Relaxed point defects in Te3InAs (R3m)

Each is one defect in a periodic cell, named by the atoms that it adds and removes. Nearby atoms may have rearranged, and its site needn't be the most stable one. Unless it was free, the lattice is the bulk crystal's, which may come from another functional.

One Te vacancy (As10In10Te29, charge +2), loosely relaxed in r2SCAN+rVV10:
49
Lattice="10.6149 -3.6771 0 -4.246 2.4514 -10.4357 0 14.7085 0" pbc="T T T"
Te 0.04 2.455 -10.421
Te 2.151 6.091 -10.414
Te 0.057 9.822 -10.353
Te 4.249 9.818 -10.422
Te -2.139 13.457 -10.393
Te 6.374 -1.23 -10.32
Te 6.369 6.106 -10.32
Te 2.075 13.541 -10.349
In 6.396 3.561 -9.077
In 4.222 0.021 -8.968
In -2.07 3.721 -9.037
In 2.165 3.651 -8.986
In 0.063 7.339 -9.006
In 4.217 7.363 -9.017
In -2.085 11.009 -8.983
In 6.365 10.985 -8.973
In 2.2 11.081 -8.998
In -0.09 14.763 -8.996
Te -2.2 3.675 -6.288
Te 6.34 3.972 -6.31
Te -0.08 7.33 -6.261
Te 4.342 -0.059 -6.237
Te 2.123 3.663 -6.234
Te 4.222 7.37 -6.236
Te 1.843 10.853 -6.228
Te -2.135 11.122 -6.229
Te 6.32 11.099 -6.241
Te 0.227 14.544 -6.241
As 6.43 1.76 -4.798
As -0.119 4.809 -4.763
As 3.859 11.922 -4.78
As -1.627 1.004 -4.659
As 2.344 1.215 -4.656
As 6.327 8.706 -4.687
As 2.111 8.333 -4.563
As 8.488 5.079 -4.489
As 4.192 4.999 -4.441
As -0.034 12.174 -4.337
Te 0.062 2.415 -3.122
Te 4.314 2.526 -3.096
Te 8.474 2.556 -3.15
Te 4.147 9.761 -3.127
Te 2.087 6.085 -3.022
Te 6.34 6.212 -3.025
Te -0.07 9.781 -2.951
Te 8.517 9.873 -3.044
Te 2.141 13.401 -3.05
Te 8.476 -0.038 -0.018
Te 2.189 3.691 -0.039

One Te vacancy (As10In10Te29, charge -2), loosely relaxed in r2SCAN+rVV10:
49
Lattice="10.6149 -3.6771 0 -4.246 2.4514 -10.4357 0 14.7085 0" pbc="T T T"
Te 6.321 6.165 -10.412
Te 4.331 2.172 -10.281
Te -0.213 2.539 -10.275
Te 2.143 6.039 -10.344
Te -0.083 9.881 -10.349
Te 2.263 13.571 -10.287
Te -2.301 13.693 -10.226
In -2.683 3.739 -9.123
In 6.388 3.678 -9.063
In 6.004 11.464 -9.063
In 5.035 -0.497 -9.041
In 2.131 3.497 -9.031
In -0.003 7.35 -9.015
In 4.223 7.379 -8.97
In -2.239 11.143 -8.98
In 2.088 11.075 -9.038
In 0.028 14.745 -9.01
Te 4.333 -0.028 -6.331
Te 6.378 3.608 -6.296
Te -2.037 3.663 -6.281
Te 2.111 3.67 -6.283
Te 0.025 7.374 -6.263
Te 2.156 11.079 -6.284
Te 4.264 7.339 -6.231
Te -2.148 11.045 -6.244
Te 6.364 11.004 -6.225
Te -0.027 14.724 -6.25
As 6.498 1.021 -4.727
As 4.358 12.281 -4.656
As 8.487 -2.484 -4.593
As 4.272 4.774 -4.558
As 8.479 4.884 -4.606
As -0.02 4.955 -4.581
As 2.203 8.611 -4.556
As 2.078 1.273 -4.545
As 6.349 8.579 -4.544
As 0.063 12.297 -4.528
Te 6.385 -1.238 -3.061
Te 4.229 2.447 -3.077
Te 8.531 2.437 -3.075
Te 6.355 6.059 -3.068
Te 2.15 6.174 -3.096
Te 0.007 9.833 -3.081
Te 0.052 2.414 -3.042
Te 4.237 9.817 -3.025
Te 8.525 9.836 -3.019
Te 2.078 13.526 -3.032
Te 2.168 3.771 -0.055
Te 8.39 7.297 -0.016

One Te vacancy (As10In10Te29, charge -1, atomic moments summing to 0.6 μB), loosely relaxed in r2SCAN+rVV10:
49
Lattice="10.6149 -3.6771 0 -4.246 2.4514 -10.4357 0 14.7085 0" pbc="T T T"
Te 2.139 6.071 -10.353
Te 4.215 9.837 -10.428
Te 4.307 2.197 -10.307
Te -0.214 2.523 -10.294
Te -0.084 9.846 -10.344
Te 2.296 13.551 -10.294
Te -2.249 13.68 -10.265
In -2.639 3.679 -9.064
In 6.337 3.706 -9.051
In 4.942 -0.44 -9.034
In 2.117 3.529 -9.026
In -0.049 7.302 -9.017
In 4.234 7.418 -8.982
In 2.082 11.05 -9.026
In -2.245 11.129 -8.992
In 6.144 11.475 -9.03
In 0.062 14.741 -9.005
Te 4.304 -0.029 -6.31
Te 6.378 3.607 -6.288
Te -2.058 3.657 -6.29
Te 2.11 3.675 -6.276
Te 0.02 7.387 -6.262
Te -2.132 11.039 -6.254
Te 2.16 11.08 -6.272
Te -0.01 14.718 -6.251
Te 4.238 7.331 -6.24
Te 6.361 10.995 -6.241
As 6.473 1.022 -4.719
As 8.492 -2.51 -4.593
As 4.281 4.757 -4.587
As 8.489 4.895 -4.619
As 6.346 8.509 -4.566
As 2.196 8.654 -4.552
As 4.352 12.285 -4.637
As 2.076 1.275 -4.541
As 0.01 5.012 -4.541
As 0.07 12.294 -4.53
Te 6.389 -1.236 -3.065
Te 8.515 2.443 -3.076
Te 4.235 2.45 -3.078
Te 6.36 6.08 -3.065
Te 2.132 6.168 -3.095
Te 0.005 9.839 -3.079
Te 0.034 2.408 -3.047
Te 4.248 9.805 -3.035
Te 8.524 9.823 -3.038
Te 2.091 13.523 -3.039
Te 2.085 3.709 -0.038
Te 10.557 3.716 -0.001

One As vacancy (As9In10Te30, charge -3), loosely relaxed in r2SCAN+rVV10:
49
Lattice="10.6149 -3.6771 0 -4.246 2.4514 -10.4357 0 14.7085 0" pbc="T T T"
Te -4.168 2.438 -10.408
Te -2.082 6.112 -10.431
Te 2.203 6.054 -10.38
Te 0.152 2.428 -10.288
Te 4.262 2.387 -10.343
Te 2.186 13.531 -10.256
In 0.078 7.348 -9.063
In -2.098 11.007 -9.07
In 6.43 10.965 -9.064
In -2.006 3.647 -9.012
In 6.401 3.65 -9.023
In 4.279 7.386 -9.022
In 2.165 11.013 -9.02
In -0.062 14.655 -8.881
In 4.427 -0.053 -8.816
In 2.278 3.693 -8.74
Te -2.1 11.088 -6.355
Te 6.366 11.092 -6.352
Te -2.214 3.718 -6.287
Te 6.29 3.676 -6.297
Te -0.012 7.343 -6.342
Te 4.228 7.294 -6.29
Te 2.109 11.035 -6.285
Te 0.152 14.805 -6.154
Te 3.992 0.105 -6.115
Te 1.984 3.382 -6.01
As 6.358 8.571 -4.719
As 8.618 -2.413 -4.647
As 4.098 4.696 -4.565
As -0.067 4.871 -4.604
As 8.458 4.938 -4.582
As 2.148 8.574 -4.64
As 0.059 12.373 -4.57
As 4.193 12.384 -4.593
As 6.198 1.262 -4.508
Te 6.381 6.169 -3.154
Te 6.273 -1.17 -3.088
Te -0.12 2.581 -3.065
Te 8.446 2.552 -3.104
Te 2.078 6.102 -3.11
Te -0.016 9.794 -3.134
Te 4.27 9.776 -3.142
Te 8.517 9.866 -3.126
Te 2.124 13.477 -3.082
Te 4.264 2.481 -2.998
Te 2.192 11.002 -0.065
Te 0.006 7.332 -0.011
Te 4.301 7.347 -0.042
Te 8.513 7.359 -0.049

One As vacancy (As9In10Te30, charge -2, atomic moments summing to 0.6 μB), relaxed in r2SCAN+rVV10:
49
Lattice="10.6149 -3.6771 0 -4.246 2.4514 -10.4357 0 14.7085 0" pbc="T T T"
Te -4.153 2.418 -10.405
Te 4.263 2.38 -10.359
Te 0.164 2.438 -10.299
Te 2.234 6.025 -10.314
Te 2.202 13.53 -10.267
In 0.092 7.343 -9.064
In 6.45 10.946 -9.055
In -2.071 10.972 -9.067
In 6.416 3.646 -9.047
In -2 3.655 -9.024
In 4.314 7.405 -8.996
In 2.176 10.999 -9.04
In -0.039 14.664 -8.905
In 4.441 -0.059 -8.837
In 2.297 3.636 -8.715
Te -2.217 3.719 -6.294
Te 6.277 3.676 -6.313
Te 4.217 7.297 -6.26
Te -0.024 7.372 -6.344
Te -2.128 11.111 -6.347
Te 2.115 11.052 -6.297
Te 6.365 11.104 -6.344
Te 0.181 14.841 -6.172
Te 3.981 0.142 -6.13
Te 1.897 3.284 -5.973
As 2.128 8.601 -4.727
As 6.324 8.624 -4.737
As 8.62 -2.417 -4.649
As 6.209 1.214 -4.571
As 8.416 5 -4.644
As 4.074 4.616 -4.516
As -0.113 4.909 -4.537
As 0.059 12.344 -4.511
As 4.198 12.37 -4.536
Te 6.347 6.173 -3.178
Te -0.058 9.848 -3.154
Te 4.268 9.807 -3.156
Te 6.272 -1.166 -3.068
Te -0.131 2.597 -3.068
Te 8.438 2.572 -3.112
Te 2.066 6.13 -3.086
Te 8.529 9.877 -3.115
Te 2.124 13.457 -3.067
Te 4.297 2.444 -2.979
Te 4.316 7.33 -0.059
Te 8.537 7.357 -0.056
Te 2.189 3.669 -0.012
Te 0.014 7.344 -0.012
Te 2.205 10.976 -0.047

One In vacancy (As10In9Te30, charge -3), relaxed in r2SCAN+rVV10:
49
Lattice="10.6149 -3.6771 0 -4.246 2.4514 -10.4357 0 14.7085 0" pbc="T T T"
Te -4.071 2.552 -10.373
Te 2.145 6.103 -10.35
Te 0.056 9.814 -10.374
Te 4.287 9.822 -10.403
Te 2.118 13.541 -10.39
Te 4.267 2.447 -10.326
Te 6.358 6.118 -10.35
Te -2.077 13.485 -10.348
Te -0.298 2.637 -10.04
In -0.121 7.257 -9.102
In 6.411 11.174 -9.066
In 4.385 -0.087 -9.05
In 2.061 3.582 -9.014
In 6.526 3.579 -9.012
In 4.246 7.391 -8.981
In -2.102 11.013 -9.009
In 2.179 11.081 -9.016
In 0.04 14.837 -8.986
Te 4.229 0.056 -6.283
Te 6.324 3.624 -6.258
Te -2.148 3.66 -6.346
Te 0.004 7.315 -6.342
Te 4.265 7.311 -6.26
Te -2.107 11 -6.264
Te 6.363 11.031 -6.301
Te 2.088 11.073 -6.284
Te 2.121 3.699 -6.238
Te -0.055 14.734 -6.217
As 6.598 1.086 -4.654
As -0.152 4.787 -4.716
As 8.512 4.822 -4.711
As 4.215 12.301 -4.739
As 8.447 -2.288 -4.631
As 2.083 1.29 -4.563
As 6.415 8.53 -4.552
As 2.229 8.51 -4.541
As -0.011 12.3 -4.479
As 4.196 4.841 -4.417
Te 6.337 -1.212 -3.058
Te 8.506 2.424 -3.107
Te -0.063 2.48 -3.077
Te 6.402 6.112 -3.067
Te 0.007 9.77 -3.094
Te 4.259 9.814 -3.117
Te 2.124 13.509 -3.059
Te 4.166 2.511 -2.994
Te 2.126 6.202 -3.039
Te 8.464 9.782 -3.029
Te 2.109 3.562 -0.047

One interstitial Te atom (As10In10Te31, charge -2), loosely relaxed in r2SCAN+rVV10:
51
Lattice="10.6149 -3.6771 0 -4.246 2.4514 -10.4357 0 14.7085 0" pbc="T T T"
Te 4.413 2.541 -10.365
Te 2.271 6.13 -10.412
Te 0.101 9.864 -10.417
Te 2.143 13.606 -10.385
Te 0.125 2.455 -10.286
Te -1.938 6.192 -10.335
Te -4.027 9.864 -10.345
Te -1.887 13.517 -10.239
In 6.267 11.044 -9.713
In 2.453 10.983 -9.156
In 4.388 7.567 -9.126
In 4.302 0.06 -8.986
In 2.283 3.722 -8.953
In 6.55 3.77 -8.96
In 0.227 7.449 -9.002
In -1.963 3.752 -8.913
In -1.934 11.052 -8.843
In 0.196 14.782 -8.7
Te 4.769 10.881 -7.357
Te 4.419 7.253 -6.369
Te -0.044 7.238 -6.301
Te 4.275 -0.039 -6.23
Te 6.394 3.539 -6.236
Te -2.138 3.592 -6.198
Te 2.131 3.561 -6.206
Te 7.388 10.854 -6.225
Te -2.081 10.919 -6.083
Te 1.593 11.023 -6.09
Te 0.099 14.629 -5.964
As 2.254 1.169 -4.672
As 2.068 8.351 -4.672
As 3.724 11.951 -4.678
As 8.344 4.721 -4.589
As 4.336 4.847 -4.639
As 0.045 4.768 -4.461
As 6.602 8.87 -4.515
As 6.406 1.108 -4.385
As 8.458 -2.306 -4.169
As 0.004 11.876 -4.137
Te 4.176 9.726 -3.176
Te 6.34 5.969 -3.093
Te 2.212 6.08 -3.077
Te 8.556 2.356 -3.005
Te 4.34 2.462 -3.016
Te 0.164 9.405 -2.962
Te 2.139 13.37 -2.958
Te 6.333 -1.137 -2.904
Te 0.229 2.598 -2.884
Te 8.375 10.08 -2.763
Te 8.526 7.222 -0.695
Te 0.132 0.249 -0.048

One interstitial Te atom (As10In10Te31, charge -1, atomic moments summing to 0.6 μB), relaxed in r2SCAN+rVV10:
51
Lattice="10.6149 -3.6771 0 -4.246 2.4514 -10.4357 0 14.7085 0" pbc="T T T"
Te 4.383 2.514 -10.382
Te 2.219 6.11 -10.367
Te -4.103 9.86 -10.359
Te 2.178 13.589 -10.382
Te 0.092 2.444 -10.294
Te -1.967 6.174 -10.303
Te 0.104 9.86 -10.345
Te -1.909 13.476 -10.337
In 6.304 11.06 -9.724
In 4.337 7.483 -9.06
In 2.416 11.043 -9.101
In 4.327 0.06 -8.975
In 6.507 3.752 -8.965
In -1.986 3.725 -8.888
In 2.262 3.677 -8.948
In 0.178 7.421 -8.949
In -2 11.052 -8.885
In 0.147 14.739 -8.798
Te 4.943 10.941 -7.307
Te 4.35 7.283 -6.296
Te 7.514 10.743 -6.261
Te 4.267 -0.024 -6.22
Te -2.113 3.563 -6.157
Te 2.113 3.597 -6.202
Te 6.383 3.581 -6.229
Te -0.044 7.252 -6.234
Te 1.715 10.972 -6.172
Te -2.075 10.888 -6.126
Te 0.148 14.676 -6.063
As 3.811 12.025 -4.693
As 2.297 1.226 -4.58
As 4.299 4.856 -4.641
As 2.095 8.374 -4.607
As 6.435 1.117 -4.451
As 8.392 4.772 -4.521
As 6.581 8.732 -4.499
As 0.041 4.799 -4.448
As -0.004 12.068 -4.383
As 8.496 -2.364 -4.176
Te 4.228 9.749 -3.168
Te 6.312 5.996 -3.076
Te 6.324 -1.213 -2.984
Te 8.533 2.366 -2.987
Te 4.336 2.46 -3.024
Te 2.194 6.091 -3.043
Te 0.066 9.619 -3.005
Te 2.148 13.397 -2.995
Te 0.214 2.591 -2.876
Te 8.451 9.917 -2.81
Te 8.461 7.194 -0.527
Te 0.136 0.254 -0.069

One interstitial As atom (As11In10Te30, charge +5), loosely relaxed in r2SCAN+rVV10:
51
Lattice="10.6149 -3.6771 0 -4.246 2.4514 -10.4357 0 14.7085 0" pbc="T T T"
Te 0.133 2.593 -10.393
Te -4.218 9.832 -10.376
Te 2.238 13.477 -10.419
Te 4.338 2.527 -10.316
Te -2.053 6.149 -10.324
Te 2.212 6.16 -10.309
In 6.419 11.031 -9.311
In -2.026 11.041 -9.153
In 0.073 14.766 -9.225
In 4.27 0.073 -8.981
In -2.077 3.632 -9.026
In 0.101 7.367 -8.97
In 4.357 7.491 -9.023
In 2.097 11.061 -8.986
In 2.271 3.74 -8.876
In 6.502 3.714 -8.948
Te 6.272 10.865 -6.535
Te -0.061 15.079 -6.47
Te -1.68 10.806 -6.412
Te -2.242 3.979 -6.252
Te 3.9 7.121 -6.288
Te 4.346 -0.13 -6.169
Te 1.822 3.484 -6.16
Te 6.105 3.639 -6.169
Te -0.208 7.653 -6.244
Te 2.512 10.862 -6.23
As -2.029 13.429 -5.958
As 5.865 8.129 -4.696
As 2.445 1.031 -4.561
As 6.297 1.257 -4.558
As 8.445 -1.906 -4.511
As 3.866 4.708 -4.509
As 8.03 4.708 -4.503
As 1.97 8.48 -4.527
As 0.632 11.982 -4.537
As -0.156 5.092 -4.444
As 4.501 12.129 -4.258
Te 8.582 9.934 -3.379
Te 4.144 2.4 -2.975
Te -0.169 2.752 -3.043
Te 6.014 5.969 -3.042
Te 1.946 6.124 -2.95
Te 4.306 9.578 -3.03
Te 0.123 9.901 -3.004
Te 2.452 13.328 -2.951
Te 6.419 -1.104 -2.879
Te 8.326 2.521 -2.949
Te 8.435 7.405 -0.071
Te 2.23 11.019 -0.109
Te 0.01 0.102 -0.003
Te 4.328 7.327 -0.009

One interstitial As atom (As11In10Te30, charge +3), loosely relaxed in r2SCAN+rVV10:
51
Lattice="10.6149 -3.6771 0 -4.246 2.4514 -10.4357 0 14.7085 0" pbc="T T T"
Te 0.129 2.414 -10.381
Te -4.165 9.73 -10.395
Te 4.34 2.322 -10.282
Te -2.024 6.072 -10.29
Te 0.094 9.67 -10.281
Te 4.289 9.816 -10.293
Te 2.225 13.433 -10.209
In 4.313 7.291 -9.084
In 6.582 10.958 -9.132
In -2.027 3.55 -9.02
In 2.257 3.657 -8.996
In -2.049 10.977 -9.037
In 4.457 -0.175 -8.902
In 6.456 3.602 -8.949
In 0.147 7.222 -8.91
In 0.118 14.731 -8.902
In 2.139 10.967 -8.808
Te 4.138 7.295 -6.352
Te 6.245 11.201 -6.41
Te -2.249 3.824 -6.271
Te -2.035 11.001 -6.291
Te 4.148 0.316 -6.193
Te 1.918 3.602 -6.231
Te 6.335 3.845 -6.208
Te -0.227 14.613 -6.175
Te -0.098 7.317 -6.141
Te 2.275 10.93 -6.072
As 6.309 8.693 -5.094
As 8.222 -2.121 -4.705
As 3.954 4.724 -4.683
As 1.719 1.131 -4.582
As 2.011 8.259 -4.609
As 0.207 11.97 -4.636
As 4.288 12.807 -4.629
As 6.319 1.576 -4.463
As -0.1 4.858 -4.495
As 8.545 4.996 -4.454
Te 6.288 6.256 -3.198
Te 4.393 9.785 -3.209
Te 8.335 9.844 -3.218
Te 2.124 13.501 -3.054
Te 6.331 -0.988 -3.024
Te -0.201 2.442 -3.037
Te 4.17 2.544 -3.043
Te 8.46 2.566 -2.962
Te 2.026 5.985 -3.028
Te 0.068 9.74 -2.989
As 6.4 8.657 -1.894
Te 0.107 14.651 -0.055
Te 6.431 3.621 -0.004
Te 2.354 10.966 -0.003

One interstitial As atom (As11In10Te30, charge +4, atomic moments summing to 0.6 μB), loosely relaxed in r2SCAN+rVV10:
51
Lattice="10.6149 -3.6771 0 -4.246 2.4514 -10.4357 0 14.7085 0" pbc="T T T"
Te 0.102 2.572 -10.42
Te 6.365 6.14 -10.409
Te 0.046 9.764 -10.372
Te 2.228 13.472 -10.426
Te 4.321 2.486 -10.334
Te -2.065 6.15 -10.332
Te 2.182 6.138 -10.323
In 6.36 11.068 -9.257
In 0.073 14.773 -9.193
In -2.098 11.006 -9.1
In 4.275 0.038 -8.962
In -2.084 3.638 -9.028
In 6.462 3.707 -8.967
In 4.316 7.452 -9.031
In 2.087 11.076 -8.967
In 2.247 3.703 -8.906
In 0.08 7.33 -8.934
Te 6.277 11.119 -6.474
Te 0.103 15.028 -6.451
Te -1.94 10.783 -6.353
Te -2.189 3.958 -6.256
Te 3.986 7.173 -6.269
Te 4.295 -0.096 -6.167
Te 1.914 3.554 -6.158
Te 6.16 3.639 -6.19
Te -0.117 7.465 -6.186
Te 2.416 10.868 -6.212
As -2.05 13.478 -6.091
As 3.967 4.758 -4.563
As 5.958 8.237 -4.626
As 8.551 -1.951 -4.518
As 2.35 1.097 -4.493
As 6.318 1.23 -4.546
As 8.129 4.745 -4.535
As -0.092 5.071 -4.486
As 2.014 8.466 -4.509
As 0.513 11.958 -4.526
As 4.397 12.143 -4.354
Te 8.539 9.892 -3.48
Te 6.138 6.038 -3.061
Te 6.444 -1.138 -2.954
Te 4.184 2.429 -2.999
Te 8.376 2.514 -2.978
Te -0.064 2.66 -3.006
Te 2.007 6.112 -2.975
Te 4.285 9.632 -3.012
Te 0.073 9.831 -3.011
Te 2.342 13.352 -2.97
Te 0.003 0.099 -0.036
Te 8.413 7.402 -0.044
Te 2.187 11.021 -0.005

One interstitial In atom (As10In11Te30, charge +3), loosely relaxed in r2SCAN+rVV10:
51
Lattice="10.6149 -3.6771 0 -4.246 2.4514 -10.4357 0 14.7085 0" pbc="T T T"
Te 4.264 2.432 -10.401
Te -4.16 2.473 -10.398
Te -2.144 6.129 -10.415
Te 2.06 6.162 -10.43
Te 2.151 13.444 -10.406
Te -0.011 9.891 -9.652
In 4.297 -0.053 -9.053
In 2.139 3.669 -9.065
In 4.249 7.336 -9.112
In 6.503 11.036 -9.051
In -2.001 3.681 -9.005
In 6.356 3.664 -8.983
In 0.04 14.673 -9.002
In -0.068 7.178 -8.899
In 2.469 11.089 -8.904
In -2.435 11.262 -8.896
Te 4.267 7.362 -6.365
Te 4.204 0.27 -6.282
Te 2.037 3.685 -6.302
Te 6.207 11.012 -6.302
Te -2.39 3.547 -6.24
Te 6.464 3.688 -6.248
Te 0.208 7.119 -6.174
Te -2.091 10.913 -6.208
Te 2.127 11.184 -6.187
Te -0.102 14.706 -6.243
As -0.321 4.475 -4.773
As 6.477 8.474 -4.8
As 4.162 12.739 -4.756
As 4.273 4.869 -4.71
As -1.732 8.235 -4.68
As 1.961 1.288 -4.57
As 2.273 8.78 -4.617
As 8.302 12.07 -4.602
As -0.056 12.311 -4.562
As 6.304 1.355 -4.444
Te 6.438 6.1 -3.183
Te 6.292 -1.135 -3.063
Te -0.158 2.327 -3.089
Te 8.537 2.357 -3.059
Te 4.169 2.55 -3.073
Te 2.159 6.143 -3.129
Te 8.417 9.749 -3.09
Te 0.101 9.764 -3.103
Te 4.285 9.953 -3.109
Te 2.093 13.601 -3.094
In 4.322 7.408 -1.969
Te 8.595 7.347 -0.057
Te 2.203 11.039 -0.081
Te 4.285 -0.038 0
Te 0.033 7.314 -0.016

One interstitial In atom (As10In11Te30, charge +1), loosely relaxed in r2SCAN+rVV10:
51
Lattice="10.6149 -3.6771 0 -4.246 2.4514 -10.4357 0 14.7085 0" pbc="T T T"
Te 2.281 6.129 -10.385
Te -1.987 6.199 -10.361
Te 2.321 13.599 -10.364
Te 0.214 9.926 -10.253
Te 4.392 9.903 -10.265
Te -4.063 2.48 -10.243
In 2.298 3.647 -9.066
In -2.04 11.127 -9.085
In 4.464 0.144 -8.96
In 6.517 3.805 -9.005
In 0.188 7.393 -9
In 4.41 7.375 -9.025
In 0.126 14.763 -9.045
In -1.922 3.758 -8.931
In 6.597 11.036 -8.883
In 2.342 11.224 -8.831
Te 4.145 -0.08 -6.253
Te 6.264 3.545 -6.258
Te 1.972 3.672 -6.339
Te -0.089 7.298 -6.271
Te 4.118 7.294 -6.276
Te -2.183 10.968 -6.321
Te -0.126 14.743 -6.299
Te -2.231 3.712 -6.194
Te 1.938 10.92 -6.143
Te 6.257 11.005 -6.143
As 6.297 8.466 -5.303
As 2.001 1.292 -4.779
As 8.328 4.638 -4.559
As 4.194 4.658 -4.593
As -0.122 4.903 -4.572
As 6.196 1.043 -4.539
As 3.88 12.124 -4.503
As -0.03 12.394 -4.492
As 8.494 -2.322 -4.444
As 1.822 8.429 -4.356
Te 4.088 2.385 -3.087
Te 8.455 2.367 -3.053
Te 0.005 2.485 -3.085
Te 6.295 5.678 -3.053
Te 2.001 13.556 -3.088
Te 6.31 -1.225 -2.98
Te 2.047 6.062 -2.976
Te -0.169 9.789 -3.013
Te 3.867 9.914 -2.962
Te 8.803 10.094 -2.87
In 6.392 8.51 -2.221
Te 0.115 7.428 -0.064
Te 4.353 0.057 -0.002
Te 8.689 0.059 -0.023
Te 2.223 11.119 -0.032

One interstitial In atom (As10In11Te30, charge +2, atomic moments summing to 0.6 μB), loosely relaxed in r2SCAN+rVV10:
51
Lattice="10.6149 -3.6771 0 -4.246 2.4514 -10.4357 0 14.7085 0" pbc="T T T"
Te 0.099 2.489 -10.35
Te 4.402 2.495 -10.417
Te -2.02 13.579 -10.425
Te -4.071 2.539 -10.256
Te 2.22 6.08 -10.348
Te -1.995 6.184 -10.309
Te 0.182 9.895 -10.34
Te 4.312 9.893 -10.347
Te 2.264 13.582 -10.349
In -2.055 11.093 -9.153
In 4.374 7.373 -9.114
In 4.404 0.1 -8.955
In 2.291 3.631 -8.984
In 6.489 3.761 -8.978
In 0.172 7.42 -8.979
In 6.501 11.059 -9.015
In 0.114 14.741 -8.958
In -1.93 3.751 -8.876
In 2.255 11.186 -8.878
Te 4.142 7.31 -6.359
Te -2.11 10.982 -6.385
Te 6.295 11.075 -6.257
Te 4.152 -0.026 -6.22
Te 6.284 3.596 -6.224
Te 1.982 3.661 -6.246
Te -0.1 7.274 -6.229
Te 2.022 10.943 -6.153
Te -0.116 14.723 -6.206
Te -2.256 3.661 -6.14
As 6.333 8.534 -5.576
As 2.011 1.261 -4.715
As 4.149 4.687 -4.573
As 6.218 1.143 -4.536
As 8.361 4.705 -4.507
As -0.145 4.865 -4.53
As 4.031 12.197 -4.484
As 0.076 12.33 -4.505
As 8.489 -2.344 -4.357
As 1.844 8.386 -4.43
Te 4.111 2.439 -3.05
Te 2.074 13.524 -3.06
Te 6.284 -1.179 -2.954
Te 8.431 2.41 -3.028
Te -0.026 2.475 -3.015
Te 2.031 6.043 -2.988
Te -0.079 9.76 -3.013
Te 6.306 5.696 -2.91
Te 3.912 9.926 -2.911
Te 8.806 10.027 -2.771
In 6.389 8.533 -2.723
Te 0.092 7.374 -0.068

As in place of one In atom (As11In9Te30, charge +2), relaxed in r2SCAN+rVV10:
50
Lattice="10.6149 -3.6771 0 -4.246 2.4514 -10.4357 0 14.7085 0" pbc="T T T"
Te 2.25 6.301 -10.397
Te -2.022 13.677 -10.431
Te 4.434 10.029 -10.325
Te -0.099 2.702 -10.229
Te 2.233 13.593 -10.228
Te -3.878 2.779 -10.13
In 6.531 3.841 -9.224
In -0.021 7.532 -9.244
In -2.056 11.209 -9.056
In 4.386 0.245 -8.99
In 2.231 3.846 -9.015
In 4.411 7.52 -8.989
In 0.061 14.881 -8.973
In 2.241 11.036 -8.888
In 6.59 11.216 -8.862
As -1.951 4.068 -8.777
Te 6.219 3.533 -6.471
Te -0.099 7.12 -6.531
Te -2.336 3.185 -6.351
Te 4.098 -0.096 -6.291
Te 2.053 3.606 -6.293
Te 4.021 7.271 -6.279
Te -2.143 10.891 -6.321
Te 6.262 10.851 -6.187
Te -0.021 14.441 -6.208
Te 1.953 11.22 -6.108
As 8.372 4.44 -5.088
As 6.248 8.076 -4.982
As -0.395 4.439 -4.866
As 1.988 1.164 -4.838
As 8.608 11.829 -4.553
As 6.193 1.06 -4.502
As 2.078 9.082 -4.451
As 4.266 12.266 -4.415
As 4.307 4.69 -4.266
As -0.007 12.263 -4.003
Te 8.405 2.308 -3.27
Te -0.119 2.34 -3.179
Te 6.373 6.003 -3.15
Te 4.281 2.307 -3.014
Te 4.185 9.927 -3.038
Te 2.144 13.578 -2.965
Te 6.241 -1.201 -2.942
Te -0.008 9.864 -2.884
Te 8.546 9.821 -2.761
Te 2.198 5.649 -2.716
Te 2.203 3.902 -0.499
Te 8.533 0.158 -0.059
Te 0.08 7.548 -0.072
Te 4.363 7.597 -0.027

In in place of one Te atom (As10In11Te29, charge +1), relaxed in r2SCAN+rVV10:
50
Lattice="10.6149 -3.6771 0 -4.246 2.4514 -10.4357 0 14.7085 0" pbc="T T T"
Te 4.322 2.388 -10.415
Te -4.088 2.488 -10.281
Te 0.061 2.474 -10.331
Te 2.273 6.091 -10.326
Te -2.058 13.436 -10.333
In 0.057 7.317 -9.155
In 6.481 3.663 -9.122
In -2.002 10.901 -9.065
In 2.297 11.017 -9.066
In 4.309 -0.029 -8.992
In 2.274 3.606 -8.956
In 4.419 7.41 -9.017
In 6.415 11.023 -9.007
In 0.102 14.674 -9.015
In -1.972 3.737 -8.815
Te 6.389 3.538 -6.359
Te -0.251 7.288 -6.43
In -2.121 4.907 -6.259
Te 3.962 7.164 -6.294
Te 1.943 11.039 -6.32
Te 6.317 11.008 -6.281
Te -2.268 11.251 -6.33
Te 0.001 14.923 -6.273
Te 4.406 -0.086 -6.222
Te 2.019 3.606 -6.229
As 8.392 5.324 -4.859
As 4.036 12.066 -4.9
As 2.329 1.115 -4.813
As 5.841 8.413 -4.827
As 1.838 8.54 -4.56
As 4.266 4.518 -4.534
As -0.01 12.621 -4.537
As 8.512 -2.324 -4.205
As 6.752 1.007 -4.113
As -0.187 4.803 -4.014
Te 6.311 6.139 -3.178
Te 3.981 9.665 -3.206
Te -0.145 9.944 -3.176
Te 1.991 6.156 -3.088
Te 2.132 13.482 -3.125
Te 4.225 2.414 -2.998
Te 8.549 10.005 -3.021
Te 6.398 -1.328 -2.863
Te 0.02 2.42 -2.836
Te 8.492 2.406 -2.706
Te 2.195 3.649 -0.116
Te 0.078 7.362 -0.055
Te 8.603 7.357 -0.075
Te 4.399 7.347 -0.035
Te 6.45 11.024 -0.007
